Relaxed structures: InBr

Superlattices of InBr and InCl were built with (110) interfaces. Each has n planes of Br and then n of Cl, and n was varied. Each stands free: its atoms and lattice relaxed, so the two kinds of layer share one in-plane lattice. The two pure crystals are given unstrained, in the same structure.

InBr (Fm-3m), relaxed in PBEsol (our DFT code):
{"group": "Fm-3m", "cell": {"a": 6.489}, "sites": [["Br", "4b", 0, 0, 0.5], ["In", "4a", 0, 0, 0]]}

InBr (Fm-3m), relaxed in LDA (GPAW):
{"group": "Fm-3m", "cell": {"a": 6.357}, "sites": [["Br", "4b", 0, 0, 0.5], ["In", "4a", 0, 0, 0]]}

InBr (Fm-3m), relaxed in HISS (our DFT code):
{"group": "Fm-3m", "cell": {"a": 6.65}, "sites": [["Br", "4b", 0, 0, 0.5], ["In", "4a", 0, 0, 0]]}

In2BrCl (P4/mmm), 1 + 1 superlattice, unstable to distortion according to a learned potential, relaxed in PBEsol (our DFT code):
{"group": "P4/mmm", "cell": {"a": 4.519, "c": 6.411}, "sites": [["Br", "1c", 0.5, 0.5, 0], ["Cl", "1b", 0, 0, 0.5], ["In", "1a", 0, 0, 0], ["In", "1d", 0.5, 0.5, 0.5]]}

In2BrCl (P4/mmm), 1 + 1 superlattice, unstable to distortion according to a learned potential, relaxed in LDA (GPAW):
{"group": "P4/mmm", "cell": {"a": 4.427, "c": 6.283}, "sites": [["Br", "1c", 0.5, 0.5, 0], ["Cl", "1b", 0, 0, 0.5], ["In", "1a", 0, 0, 0], ["In", "1d", 0.5, 0.5, 0.5]]}

In2BrCl (P4/mmm), 1 + 1 superlattice, unstable to distortion according to a learned potential, relaxed in HISS (our DFT code):
{"group": "P4/mmm", "cell": {"a": 4.624, "c": 6.565}, "sites": [["Br", "1c", 0.5, 0.5, 0], ["Cl", "1b", 0, 0, 0.5], ["In", "1a", 0, 0, 0], ["In", "1d", 0.5, 0.5, 0.5]]}

In2BrCl (P4/mmm), 1 + 1 superlattice, unstable to distortion according to a learned potential, relaxed in HSE06 (our DFT code):
{"group": "P4/mmm", "cell": {"a": 4.656, "c": 6.609}, "sites": [["Br", "1c", 0.5, 0.5, 0], ["Cl", "1b", 0, 0, 0.5], ["In", "1a", 0, 0, 0], ["In", "1d", 0.5, 0.5, 0.5]]}

In2BrCl (Pmmm), 3 + 3 superlattice, unstable to distortion according to a learned potential, relaxed in HISS (our DFT code):
{"group": "Pmmm", "cell": {"a": 4.617, "b": 6.568, "c": 13.851}, "sites": [["Br", "1g", 0, 0.5, 0.5], ["Br", "2s", 0.5, 0, 0.3286], ["Cl", "1b", 0.5, 0, 0], ["Cl", "2r", 0, 0.5, 0.1616], ["In", "1c", 0, 0, 0.5], ["In", "1f", 0.5, 0.5, 0], ["In", "2q", 0, 0, 0.158], ["In", "2t", 0.5, 0.5, 0.3246]]}

In2BrCl (Pmmm), 3 + 3 superlattice, unstable to distortion according to a learned potential, relaxed in HSE06 (our DFT code):
{"group": "Pmmm", "cell": {"a": 4.646, "b": 6.612, "c": 13.953}, "sites": [["Br", "1g", 0, 0.5, 0.5], ["Br", "2s", 0.5, 0, 0.3286], ["Cl", "1b", 0.5, 0, 0], ["Cl", "2r", 0, 0.5, 0.1616], ["In", "1c", 0, 0, 0.5], ["In", "1f", 0.5, 0.5, 0], ["In", "2q", 0, 0, 0.1581], ["In", "2t", 0.5, 0.5, 0.3247]]}

In2BrCl (Pmmn), 4 + 4 superlattice, unstable to distortion according to a learned potential, relaxed in PBEsol (our DFT code):
{"group": "Pmmn", "origin": 2, "cell": {"a": 4.49, "b": 6.413, "c": 18.113}, "sites": [["Br", "2b", 0.25, 0.75, 0.4308], ["Br", "2b", 0.25, 0.75, 0.69], ["Cl", "2b", 0.25, 0.75, 0.1799], ["Cl", "2b", 0.25, 0.75, 0.9393], ["In", "2a", 0.25, 0.25, 0.1791], ["In", "2a", 0.25, 0.25, 0.4383], ["In", "2a", 0.25, 0.25, 0.6981], ["In", "2a", 0.25, 0.25, 0.9389]]}

InCl (Fm-3m), unstable to distortion according to a learned potential, relaxed in PBEsol (our DFT code):
{"group": "Fm-3m", "cell": {"a": 6.271}, "sites": [["Cl", "4b", 0, 0, 0.5], ["In", "4a", 0, 0, 0]]}

InCl (Fm-3m), unstable to distortion according to a learned potential, relaxed in LDA (GPAW):
{"group": "Fm-3m", "cell": {"a": 6.137}, "sites": [["Cl", "4b", 0, 0, 0.5], ["In", "4a", 0, 0, 0]]}

InCl (Fm-3m), unstable to distortion according to a learned potential, relaxed in HISS (our DFT code):
{"group": "Fm-3m", "cell": {"a": 6.418}, "sites": [["Cl", "4b", 0, 0, 0.5], ["In", "4a", 0, 0, 0]]}
